Relaxed structures from a DFT study of N at the coincidence interface of Rh(111) with O-terminated α-quartz SiO2(0001)

They can include metastable forms and reference structures, such as a clean host or a free molecule. Learned potentials proposed many of the starting structures, and made any amorphous part.

A periodic cell (NO48Rh92Si20), relaxed in r2SCAN with the first 25 atoms held:
161
Lattice="9.4058 2.3273 0 -6.7184 6.982 0 1.2485 0.1723 25.9086" pbc="T T T"
Si 6.759 2.801 22.11
Si -1.368 5.138 22.058
Si 3.538 5.823 22.062
Si 2.086 1.313 22.208
O 3.373 4.377 22.746
O -1.417 3.805 22.944
O 6.399 4.162 22.872
O -1.533 6.417 23.088
O -4.511 6.906 23.083
O 6.554 1.607 23.213
O 1.36 2.375 23.244
O 3.611 6.901 23.314
Rh -2.983 6.443 24.559
Rh 3.714 4.147 24.734
Rh -0.254 1.803 24.829
Rh 5.121 1.808 24.815
Rh 1.062 4.144 24.845
Rh 6.403 4.155 24.824
Rh -0.327 6.392 24.82
Rh 5.032 6.444 24.834
Rh 1.053 8.769 24.837
Rh 3.719 8.832 24.817
Rh 2.431 1.874 24.937
Rh -1.655 4.065 24.865
Rh 2.333 6.461 24.858
Rh 2.512 0.867 1.044
Rh 3.829 3.198 1.034
Rh 6.524 3.208 1.036
Rh -0.213 5.516 1.03
Rh 5.146 5.524 1.046
Rh 1.158 7.862 1.046
Rh -0.188 0.851 1.105
Rh -1.557 3.199 1.101
Rh 1.162 3.206 1.11
Rh -2.918 5.522 1.052
Rh 2.483 5.517 1.112
Rh -1.541 7.834 1.117
Rh 3.847 7.856 1.058
Rh 7.867 2.395 3.239
Rh -4.231 4.738 3.235
Rh -0.194 2.402 3.266
Rh 2.496 2.399 3.252
Rh 5.187 2.397 3.273
Rh -1.551 4.721 3.272
Rh 1.145 4.736 3.269
Rh 3.837 4.723 3.256
Rh 6.527 4.722 3.259
Rh -0.198 7.047 3.254
Rh 2.491 7.05 3.288
Rh -5.566 7.053 3.257
Rh -2.872 7.052 3.284
Rh 1.157 1.627 5.457
Rh 3.841 1.623 5.464
Rh 6.528 1.625 5.456
Rh -2.889 3.946 5.453
Rh 5.18 3.948 5.453
Rh 7.872 3.948 5.453
Rh -0.19 3.955 5.452
Rh 2.498 3.952 5.457
Rh -4.224 6.279 5.46
Rh -1.528 6.274 5.465
Rh 1.162 6.284 5.465
Rh 3.837 6.277 5.463
Rh 2.498 8.607 5.462
Rh 2.49 0.839 7.649
Rh -0.186 0.852 7.648
Rh -1.527 3.176 7.64
Rh -2.872 5.487 7.644
Rh -0.17 5.51 7.644
Rh 5.185 5.504 7.635
Rh 1.147 3.186 7.653
Rh 3.837 3.178 7.655
Rh 6.545 3.177 7.65
Rh 2.497 5.496 7.703
Rh -1.526 7.826 7.662
Rh 1.168 7.836 7.657
Rh 3.834 7.819 7.667
Rh -0.202 2.409 9.824
Rh 2.502 2.389 9.811
Rh 5.193 2.417 9.793
Rh -1.511 4.689 9.843
Rh 6.526 4.701 9.845
Rh -5.556 7.013 9.839
Rh -2.882 7.033 9.791
Rh 5.188 7.042 9.817
Rh -0.176 7.053 9.814
Rh 7.884 2.381 9.885
Rh 1.184 4.723 9.911
Rh 3.822 4.717 9.861
Rh 2.506 7.033 9.934
Rh 1.061 1.561 11.929
Rh 3.899 1.566 11.932
Rh -2.831 3.949 11.943
Rh -1.53 6.244 11.913
Rh 6.516 1.686 11.985
Rh 5.19 3.972 11.964
Rh 7.864 3.977 12.047
Rh 3.892 6.333 12.036
Rh -0.179 4.007 12.054
Rh -4.177 6.266 12.064
Rh 1.112 6.394 12.078
Rh 2.514 8.605 12.064
Rh 2.502 4.02 12.38
N 2.424 2.144 12.947
O 5.48 6.067 13.633
O 5.138 1.483 13.756
O 4.099 3.869 13.819
O 1.008 4.171 13.847
O 7.955 4.04 14.007
O 2.768 8.795 14
O 0.393 6.705 14.162
O -3.693 6.283 14.267
Rh -1.646 6.589 14.351
Si 4.485 2.63 14.793
Si -3.616 4.748 14.844
Si 8.938 3.075 14.855
Si 1.118 5.438 14.878
O -2.007 4.763 15.346
O 2.609 5.885 15.295
O 0.76 1.628 15.465
O 3.369 1.87 15.681
O 5.637 3.166 15.768
O 8.151 2.481 16.15
O 4.992 6.559 16.132
O 0.397 4.983 16.26
Si 1.991 1.546 16.486
Si 3.511 6.11 16.614
Si -1.099 4.666 16.745
Si 6.699 2.547 16.811
O -4.761 7.082 17.234
O -0.512 8.044 17.21
O -1.274 3.19 17.326
O 3.513 4.739 17.459
O 3.021 7.309 17.573
O 1.884 2.656 17.654
O -1.538 5.772 17.841
O 6.691 3.477 18.126
Si 3.779 8.541 18.307
Si 2.604 3.844 18.46
Si -0.987 7.169 18.481
Si 7.331 4.877 18.586
O 9.313 2.395 19.018
O 6.171 5.894 18.994
O 1.426 4.7 19.142
O -2.187 7.894 19.278
O 0.264 6.973 19.485
O 4.772 8.019 19.465
O 3.57 3.311 19.627
O -1.064 2.332 19.828
Si 5.685 6.894 20.158
Si 9.112 3.322 20.325
Si 1.05 5.794 20.262
Si 4.356 2.116 20.357
O 5.807 2.613 20.823
O 1.181 1.3 20.881
O -2.476 5.279 20.892
O 2.36 6.303 21.045
O 4.897 6.007 21.23
O 0.083 5.166 21.371
O 8.274 2.661 21.534
O 3.571 1.636 21.682

A slab (NO48Rh92Si20, net moment 4.5 μB), relaxed in r2SCAN with the first 25 atoms held:
161
Lattice="9.4058 2.3273 0 -6.7184 6.982 0 0 0 39.36" pbc="T T F"
Si 6.759 2.801 15.211
Si -1.368 5.138 15.159
Si 3.538 5.823 15.162
Si 2.086 1.313 15.308
O 3.373 4.377 15.846
O -1.417 3.805 16.044
O 6.399 4.162 15.973
O -1.533 6.417 16.189
O -4.511 6.906 16.183
O 1.36 2.375 16.344
O -0.164 8.589 16.314
O 3.611 6.901 16.414
Rh -2.983 6.443 17.659
Rh 3.714 4.147 17.835
Rh -0.254 1.803 17.93
Rh 5.121 1.808 17.916
Rh 1.062 4.144 17.946
Rh 6.403 4.155 17.924
Rh -0.327 6.392 17.92
Rh 5.032 6.444 17.935
Rh -5.687 6.505 17.917
Rh 1.053 8.769 17.938
Rh 2.431 1.874 18.037
Rh -1.655 4.065 17.965
Rh 2.333 6.461 17.959
O -1.005 1.521 6.524
O 3.759 2.567 6.522
O -4.15 4.899 6.541
O 0.38 6.108 6.499
O 3.197 3.739 7.469
O -4.703 6.046 7.522
O -0.065 7.27 7.523
O -1.517 2.643 7.558
Si 0.859 6.036 8.043
Si -0.591 1.413 8.086
Si 4.125 2.56 8.098
Si -3.803 4.83 8.12
O 2.368 6.277 8.491
O 0.896 1.686 8.587
O 5.584 2.907 8.635
O -2.352 5.136 8.695
O 3.456 1.51 9.123
O 8.156 2.642 9.066
O 0.229 5.002 9.105
O 4.897 6.104 9.116
Si 1.97 1.363 9.743
Si 6.691 2.545 9.748
Si 3.394 5.96 9.692
Si -1.22 4.814 9.791
O 3.217 4.478 10.315
O -4.935 6.85 10.319
O -0.269 8.047 10.334
O -1.295 3.298 10.351
O 3.126 7.01 10.893
O 1.786 2.4 10.976
O 6.607 3.58 10.986
O -1.407 5.822 11.042
Si -5.677 6.042 11.511
Si -2.098 2.58 11.568
Si 2.479 3.737 11.56
Si -0.884 7.244 11.598
O -3.243 3.576 12.082
O 1.358 4.684 12.221
O 2.532 9.227 12.166
O -2.122 8.008 12.301
O 3.556 3.381 12.708
O -4.617 5.713 12.672
O 0.302 7.034 12.677
O -1.087 2.245 12.79
Si -3.703 4.544 13.283
Si -0.312 0.957 13.398
Si 4.353 2.175 13.425
Si 1.047 5.783 13.368
O 5.796 2.666 13.923
O 1.147 1.295 13.987
O -2.453 5.267 13.986
O 2.384 6.27 14.119
O 4.922 5.984 14.36
O 0.097 5.159 14.495
O 8.267 2.674 14.641
O 3.553 1.639 14.726
Rh 5.076 3.374 20.046
Rh 7.771 3.384 20.047
Rh 1.029 5.692 20.043
Rh 1.056 1.027 20.119
Rh 3.757 1.039 20.053
Rh -3.014 3.374 20.058
Rh -0.313 3.374 20.119
Rh 2.403 3.377 20.122
Rh -4.315 5.701 20.074
Rh -1.671 5.696 20.062
Rh 3.725 5.691 20.123
Rh -0.296 8.01 20.129
Rh 2.403 8.04 20.058
Rh -1.639 2.573 22.277
Rh 1.048 2.579 22.292
Rh 3.737 2.574 22.261
Rh 6.423 2.577 22.287
Rh 9.105 2.571 22.257
Rh -2.987 4.915 22.252
Rh -0.307 4.902 22.29
Rh 2.389 4.909 22.282
Rh 5.077 4.901 22.266
Rh -4.327 7.229 22.27
Rh -1.631 7.232 22.293
Rh 1.042 7.226 22.275
Rh 3.732 7.226 22.299
Rh -0.297 1.8 24.471
Rh 2.394 1.794 24.48
Rh 5.076 1.796 24.482
Rh -1.649 4.131 24.473
Rh 1.042 4.133 24.477
Rh 3.735 4.123 24.469
Rh 6.422 4.129 24.467
Rh -5.672 6.455 24.471
Rh -2.985 6.454 24.472
Rh -0.3 6.455 24.485
Rh 2.389 6.462 24.476
Rh 5.078 6.455 24.474
Rh 1.045 8.785 24.475
Rh 1.047 1.036 26.666
Rh 3.737 1.026 26.677
Rh -0.296 3.35 26.683
Rh -2.987 3.356 26.659
Rh 2.385 3.364 26.669
Rh 5.072 3.354 26.674
Rh 7.76 3.36 26.669
Rh -4.328 5.682 26.682
Rh -1.635 5.679 26.687
Rh 1.044 5.681 26.674
Rh 3.736 5.679 26.683
Rh -0.293 8.012 26.7
Rh 2.396 8.008 26.667
Rh 9.104 2.58 28.818
Rh 2.386 4.905 28.842
Rh 5.081 4.914 28.843
Rh -1.639 2.578 28.862
Rh 1.051 2.561 28.864
Rh 3.741 2.572 28.851
Rh 6.434 2.584 28.87
Rh -2.985 4.914 28.854
Rh -0.299 4.905 28.865
Rh -4.33 7.235 28.866
Rh -1.633 7.236 28.875
Rh 1.052 7.242 28.868
Rh 3.725 7.249 28.861
Rh 2.433 1.832 31.005
Rh 5.072 1.907 31.049
Rh -1.649 4.136 31.027
Rh 1.049 4.122 31.019
Rh 3.733 4.14 31.006
Rh 6.374 4.174 31.003
Rh -3.037 6.413 31.043
Rh 2.404 6.399 31.002
Rh 5.073 6.461 31.019
Rh -0.304 1.868 31.087
Rh -5.632 6.433 31.095
Rh -0.211 6.398 31.058
Rh 0.988 8.756 31.109
N 9.101 2.594 32.076
Rh -1.627 7.245 32.877

A slab (NO48Rh92Si20), relaxed in r2SCAN with the first 25 atoms held:
161
Lattice="9.4058 2.3273 0 -6.7184 6.982 0 0 0 39.36" pbc="T T F"
Si 6.759 2.801 15.211
Si -1.368 5.138 15.159
Si 3.538 5.823 15.162
Si 2.086 1.313 15.308
O 3.373 4.377 15.846
O -1.417 3.805 16.044
O 6.399 4.162 15.973
O -1.533 6.417 16.189
O -4.511 6.906 16.183
O 1.36 2.375 16.344
O -0.164 8.589 16.314
O 3.611 6.901 16.414
Rh -2.983 6.443 17.659
Rh 3.714 4.147 17.835
Rh -0.254 1.803 17.93
Rh 5.121 1.808 17.916
Rh 1.062 4.144 17.946
Rh 6.403 4.155 17.924
Rh -0.327 6.392 17.92
Rh 5.032 6.444 17.935
Rh -5.687 6.505 17.917
Rh 1.053 8.769 17.938
Rh 2.431 1.874 18.037
Rh -1.655 4.065 17.965
Rh 2.333 6.461 17.959
O -1.007 1.523 6.525
O 3.76 2.568 6.522
O -4.147 4.895 6.54
O 0.38 6.108 6.5
O 3.198 3.74 7.469
O -4.701 6.044 7.519
O -0.065 7.269 7.524
O -1.517 2.645 7.56
Si 0.859 6.036 8.043
Si -0.591 1.414 8.086
Si 4.126 2.56 8.099
Si -3.801 4.829 8.119
O 2.368 6.277 8.491
O 0.896 1.687 8.586
O 5.585 2.907 8.636
O -2.351 5.136 8.696
O 3.456 1.51 9.123
O 8.156 2.642 9.066
O 0.23 5.002 9.106
O 4.898 6.104 9.116
Si 1.97 1.364 9.743
Si 6.691 2.545 9.748
Si 3.395 5.96 9.692
Si -1.219 4.814 9.791
O 3.217 4.478 10.316
O -4.935 6.851 10.319
O -0.268 8.048 10.334
O -1.295 3.298 10.352
O 3.127 7.01 10.893
O 1.786 2.401 10.976
O 6.607 3.58 10.986
O -1.406 5.823 11.042
Si -5.677 6.042 11.511
Si -2.098 2.58 11.568
Si 2.478 3.737 11.56
Si -0.884 7.244 11.599
O -3.244 3.576 12.082
O 1.358 4.685 12.22
O 2.532 9.228 12.166
O -2.123 8.009 12.3
O 3.555 3.382 12.709
O -4.617 5.714 12.672
O 0.301 7.035 12.678
O -1.087 2.246 12.791
Si -3.703 4.544 13.283
Si -0.312 0.957 13.398
Si 4.353 2.175 13.425
Si 1.046 5.783 13.368
O 5.796 2.666 13.923
O 1.147 1.296 13.987
O -2.452 5.268 13.986
O 2.384 6.27 14.119
O 4.922 5.985 14.36
O 0.097 5.159 14.495
O 8.267 2.674 14.641
O 3.553 1.639 14.726
Rh 5.075 3.373 20.044
Rh 7.771 3.384 20.046
Rh 1.031 5.691 20.043
Rh 1.056 1.028 20.12
Rh 3.757 1.04 20.056
Rh -3.014 3.374 20.059
Rh -0.312 3.374 20.116
Rh 2.405 3.379 20.121
Rh -4.315 5.703 20.07
Rh -1.672 5.696 20.061
Rh 3.727 5.691 20.123
Rh -0.296 8.01 20.128
Rh 2.404 8.039 20.059
Rh -1.638 2.574 22.277
Rh 1.046 2.578 22.291
Rh 3.737 2.573 22.259
Rh 6.425 2.576 22.283
Rh 9.106 2.571 22.257
Rh -2.985 4.916 22.255
Rh -0.307 4.899 22.29
Rh 2.388 4.91 22.281
Rh 5.078 4.902 22.268
Rh -4.326 7.228 22.271
Rh -1.629 7.231 22.295
Rh 1.043 7.223 22.273
Rh 3.734 7.229 22.297
Rh -0.294 1.799 24.471
Rh 2.398 1.798 24.481
Rh 5.075 1.797 24.48
Rh -1.644 4.129 24.476
Rh 1.05 4.129 24.479
Rh 3.735 4.121 24.463
Rh 6.415 4.123 24.464
Rh -5.67 6.455 24.476
Rh -2.985 6.456 24.475
Rh -0.297 6.454 24.483
Rh 2.391 6.457 24.475
Rh 5.077 6.455 24.477
Rh 1.045 8.782 24.473
Rh 1.046 1.034 26.677
Rh 3.734 1.024 26.684
Rh -2.984 3.347 26.658
Rh -0.301 3.36 26.677
Rh 2.382 3.359 26.679
Rh 5.081 3.352 26.674
Rh 7.779 3.358 26.659
Rh -4.33 5.677 26.681
Rh -1.636 5.678 26.683
Rh 1.044 5.688 26.679
Rh 3.734 5.679 26.683
Rh -0.293 8.013 26.695
Rh 2.395 8.014 26.672
Rh -1.63 2.579 28.848
Rh 3.734 2.581 28.848
Rh 9.111 2.582 28.848
Rh -2.978 4.897 28.844
Rh 5.08 4.895 28.846
Rh 1.065 2.577 28.876
Rh 6.421 2.587 28.856
Rh -0.294 4.917 28.87
Rh 2.389 4.902 28.853
Rh -1.646 7.25 28.871
Rh 1.037 7.239 28.86
Rh 3.731 7.234 28.853
Rh -4.327 7.252 28.872
Rh -0.268 1.79 31.012
Rh -1.627 4.111 31.013
Rh 1.046 4.132 31.013
Rh 3.727 4.189 31.003
Rh 6.447 4.152 30.998
Rh -3.049 6.335 30.975
Rh -5.7 6.431 31.008
Rh 5.067 6.435 31
Rh 2.371 6.461 31.008
Rh 1.051 8.794 31.007
Rh 5.132 1.885 31.118
Rh -0.275 6.431 31.066
Rh 2.408 1.747 31.204
N 3.804 1.706 32.492
Rh -2.002 7.178 33.033

A slab (NO48Rh92Si20, net moment 4 μB), relaxed in r2SCAN with the first 25 atoms held:
161
Lattice="9.4058 2.3273 0 -6.7184 6.982 0 0 0 39.36" pbc="T T F"
Si 6.759 2.801 15.211
Si -1.368 5.138 15.159
Si 3.538 5.823 15.162
Si 2.086 1.313 15.308
O 3.373 4.377 15.846
O -1.417 3.805 16.044
O 6.399 4.162 15.973
O -1.533 6.417 16.189
O -4.511 6.906 16.183
O 1.36 2.375 16.344
O -0.164 8.589 16.314
O 3.611 6.901 16.414
Rh -2.983 6.443 17.659
Rh 3.714 4.147 17.835
Rh -0.254 1.803 17.93
Rh 5.121 1.808 17.916
Rh 1.062 4.144 17.946
Rh 6.403 4.155 17.924
Rh -0.327 6.392 17.92
Rh 5.032 6.444 17.935
Rh -5.687 6.505 17.917
Rh 1.053 8.769 17.938
Rh 2.431 1.874 18.037
Rh -1.655 4.065 17.965
Rh 2.333 6.461 17.959
O -1.007 1.523 6.525
O 3.759 2.568 6.522
O -4.147 4.895 6.54
O 0.38 6.108 6.499
O 3.198 3.74 7.47
O -4.701 6.044 7.518
O -0.066 7.269 7.523
O -1.518 2.644 7.56
Si 0.858 6.036 8.043
Si -0.591 1.414 8.086
Si 4.125 2.56 8.099
Si -3.802 4.829 8.119
O 2.367 6.278 8.492
O 0.896 1.686 8.586
O 5.584 2.907 8.635
O -2.352 5.136 8.696
O 3.456 1.51 9.122
O 8.156 2.642 9.066
O 0.229 5.002 9.105
O 4.897 6.104 9.116
Si 1.97 1.363 9.743
Si 6.691 2.545 9.748
Si 3.394 5.96 9.692
Si -1.22 4.814 9.791
O 3.217 4.478 10.315
O -4.935 6.85 10.319
O -0.268 8.047 10.334
O -1.295 3.298 10.352
O 3.127 7.01 10.893
O 1.786 2.4 10.975
O 6.606 3.579 10.986
O -1.406 5.822 11.042
Si -5.677 6.042 11.511
Si -2.098 2.58 11.568
Si 2.478 3.737 11.56
Si -0.884 7.244 11.598
O -3.244 3.576 12.082
O 1.358 4.684 12.221
O 2.532 9.228 12.166
O -2.122 8.009 12.3
O 3.555 3.381 12.708
O -4.617 5.714 12.672
O 0.302 7.034 12.678
O -1.087 2.245 12.791
Si -3.703 4.544 13.283
Si -0.312 0.957 13.398
Si 4.353 2.175 13.425
Si 1.047 5.782 13.368
O 5.796 2.666 13.923
O 1.147 1.296 13.987
O -2.452 5.267 13.986
O 2.384 6.27 14.119
O 4.922 5.985 14.36
O 0.097 5.159 14.496
O 8.267 2.674 14.642
O 3.553 1.639 14.726
Rh 5.075 3.372 20.046
Rh 7.77 3.383 20.047
Rh 1.031 5.69 20.042
Rh 1.055 1.028 20.119
Rh 3.758 1.039 20.055
Rh -3.014 3.374 20.059
Rh -0.312 3.373 20.116
Rh 2.404 3.377 20.123
Rh -4.314 5.703 20.069
Rh -1.671 5.696 20.062
Rh 3.727 5.69 20.122
Rh -0.295 8.009 20.129
Rh 2.404 8.037 20.059
Rh -1.639 2.572 22.272
Rh 1.046 2.576 22.294
Rh 3.738 2.572 22.26
Rh 6.427 2.578 22.286
Rh 9.107 2.569 22.258
Rh -2.987 4.916 22.258
Rh -0.307 4.899 22.286
Rh 2.388 4.909 22.283
Rh 5.077 4.9 22.264
Rh -4.327 7.227 22.271
Rh -1.627 7.231 22.295
Rh 1.044 7.224 22.276
Rh 3.734 7.228 22.298
Rh -0.294 1.802 24.471
Rh 2.398 1.798 24.478
Rh 5.076 1.797 24.48
Rh -1.648 4.13 24.469
Rh 1.048 4.13 24.478
Rh 3.736 4.121 24.467
Rh 6.417 4.126 24.466
Rh -5.67 6.454 24.479
Rh -2.982 6.453 24.474
Rh -0.296 6.451 24.483
Rh 2.39 6.454 24.478
Rh 5.076 6.453 24.476
Rh 1.045 8.782 24.475
Rh 1.048 1.032 26.679
Rh 3.732 1.03 26.674
Rh -2.985 3.339 26.655
Rh -0.309 3.355 26.664
Rh 2.387 3.358 26.683
Rh 5.08 3.35 26.683
Rh 7.775 3.352 26.654
Rh -4.331 5.673 26.686
Rh -1.646 5.683 26.681
Rh 1.052 5.688 26.675
Rh 3.741 5.677 26.685
Rh -0.294 8.014 26.699
Rh 2.396 8.013 26.677
Rh 9.105 2.574 28.844
Rh -0.296 4.906 28.823
Rh -4.324 7.24 28.847
Rh -1.634 2.584 28.852
Rh 1.043 2.588 28.866
Rh 3.731 2.577 28.86
Rh 6.418 2.573 28.864
Rh -2.965 4.914 28.868
Rh 2.386 4.906 28.867
Rh 5.087 4.905 28.86
Rh -1.642 7.227 28.866
Rh 1.042 7.216 28.865
Rh 3.741 7.232 28.857
Rh -0.289 1.746 30.993
Rh 3.743 4.139 31.032
Rh 6.429 4.113 31.014
Rh -5.686 6.447 31.014
Rh -3.045 6.445 31.049
Rh 2.438 6.485 31.001
Rh 5.08 6.456 31.02
Rh 1.043 8.784 31.016
Rh 2.344 1.811 31.066
Rh 5.12 1.841 31.074
Rh -1.695 4.088 31.081
Rh 1.106 4.097 31.091
Rh -0.304 6.51 31.104
N -0.296 4.888 32.069
Rh 3.754 1.04 32.949

A slab (NO48Rh92Si20, net moment 5 μB), relaxed in r2SCAN with the first 25 atoms held:
161
Lattice="9.4058 2.3273 0 -6.7184 6.982 0 0 0 39.36" pbc="T T F"
Si 6.759 2.801 15.211
Si -1.368 5.138 15.159
Si 3.538 5.823 15.162
Si 2.086 1.313 15.308
O 3.373 4.377 15.846
O -1.417 3.805 16.044
O 6.399 4.162 15.973
O -1.533 6.417 16.189
O -4.511 6.906 16.183
O 1.36 2.375 16.344
O -0.164 8.589 16.314
O 3.611 6.901 16.414
Rh -2.983 6.443 17.659
Rh 3.714 4.147 17.835
Rh -0.254 1.803 17.93
Rh 5.121 1.808 17.916
Rh 1.062 4.144 17.946
Rh 6.403 4.155 17.924
Rh -0.327 6.392 17.92
Rh 5.032 6.444 17.935
Rh -5.687 6.505 17.917
Rh 1.053 8.769 17.938
Rh 2.431 1.874 18.037
Rh -1.655 4.065 17.965
Rh 2.333 6.461 17.959
O -1.007 1.522 6.525
O 3.759 2.567 6.522
O -4.148 4.897 6.541
O 0.38 6.108 6.499
O 3.197 3.739 7.469
O -4.702 6.045 7.521
O -0.065 7.269 7.523
O -1.517 2.644 7.559
Si 0.859 6.035 8.043
Si -0.591 1.414 8.086
Si 4.125 2.56 8.098
Si -3.802 4.83 8.12
O 2.368 6.277 8.491
O 0.896 1.686 8.586
O 5.584 2.908 8.635
O -2.351 5.137 8.696
O 3.456 1.51 9.122
O 8.156 2.642 9.066
O 0.23 5.002 9.105
O 4.898 6.104 9.116
Si 1.97 1.363 9.743
Si 6.69 2.545 9.748
Si 3.394 5.96 9.691
Si -1.219 4.814 9.791
O 3.217 4.478 10.315
O -4.935 6.85 10.319
O -0.269 8.047 10.334
O -1.295 3.297 10.351
O 3.126 7.01 10.893
O 1.786 2.4 10.975
O 6.607 3.58 10.986
O -1.406 5.822 11.043
Si -5.677 6.042 11.511
Si -2.098 2.58 11.568
Si 2.479 3.736 11.56
Si -0.883 7.244 11.598
O -3.243 3.576 12.082
O 1.358 4.684 12.221
O 2.532 9.227 12.166
O -2.122 8.008 12.301
O 3.556 3.381 12.708
O -4.617 5.713 12.672
O 0.302 7.034 12.677
O -1.087 2.245 12.791
Si -3.703 4.544 13.283
Si -0.312 0.957 13.398
Si 4.353 2.175 13.425
Si 1.047 5.783 13.367
O 5.796 2.665 13.923
O 1.147 1.295 13.987
O -2.453 5.268 13.987
O 2.384 6.27 14.119
O 4.922 5.984 14.36
O 0.096 5.16 14.495
O 8.267 2.674 14.642
O 3.553 1.639 14.726
Rh 5.073 3.373 20.045
Rh 7.771 3.383 20.047
Rh 1.03 5.692 20.044
Rh 1.057 1.028 20.121
Rh 3.758 1.039 20.054
Rh -3.013 3.374 20.059
Rh -0.313 3.374 20.118
Rh 2.403 3.38 20.12
Rh -4.314 5.702 20.071
Rh -1.672 5.695 20.06
Rh 3.727 5.69 20.122
Rh -0.295 8.01 20.129
Rh 2.404 8.04 20.058
Rh -1.638 2.572 22.276
Rh 1.048 2.579 22.288
Rh 3.739 2.573 22.261
Rh 6.425 2.576 22.286
Rh 9.106 2.571 22.257
Rh -2.987 4.917 22.253
Rh -0.308 4.9 22.29
Rh 2.389 4.91 22.281
Rh 5.079 4.901 22.268
Rh -4.326 7.23 22.272
Rh -1.629 7.233 22.295
Rh 1.041 7.225 22.277
Rh 3.733 7.228 22.295
Rh -0.296 1.8 24.471
Rh 2.397 1.799 24.478
Rh 5.078 1.799 24.485
Rh -1.648 4.13 24.473
Rh 1.045 4.131 24.476
Rh 3.735 4.127 24.467
Rh 6.421 4.129 24.468
Rh -5.669 6.454 24.473
Rh -2.986 6.451 24.473
Rh -0.297 6.453 24.485
Rh 2.393 6.458 24.475
Rh 5.078 6.454 24.473
Rh 1.05 8.784 24.476
Rh 1.042 1.032 26.672
Rh 3.734 1.029 26.678
Rh -0.294 3.347 26.683
Rh -2.98 3.352 26.665
Rh 2.382 3.356 26.665
Rh 5.077 3.352 26.675
Rh 7.765 3.361 26.669
Rh -4.322 5.684 26.68
Rh -1.629 5.677 26.679
Rh 1.049 5.684 26.678
Rh 3.737 5.674 26.681
Rh -0.292 8.014 26.695
Rh 2.392 8.018 26.666
Rh -1.633 7.233 28.85
Rh 3.737 7.236 28.821
Rh -1.644 2.591 28.858
Rh 1.055 2.57 28.861
Rh 3.734 2.572 28.851
Rh 6.419 2.586 28.86
Rh 9.105 2.567 28.861
Rh -2.989 4.915 28.866
Rh -0.291 4.911 28.863
Rh 2.401 4.914 28.856
Rh 5.073 4.919 28.858
Rh -4.325 7.219 28.871
Rh 1.061 7.236 28.87
Rh -0.302 1.808 31.018
Rh 2.382 1.812 31.027
Rh 5.077 1.887 31.039
Rh -1.628 4.127 31.028
Rh 1.052 4.118 31.02
Rh 3.732 4.084 30.999
Rh 6.432 4.141 31.021
Rh -0.227 6.412 31.047
Rh -2.967 6.465 31.02
Rh 1.003 8.814 31.011
Rh 2.361 6.423 31.096
Rh 5.139 6.434 31.092
Rh -5.674 6.524 31.087
N 3.747 7.243 32.081
Rh -1.587 7.277 32.91
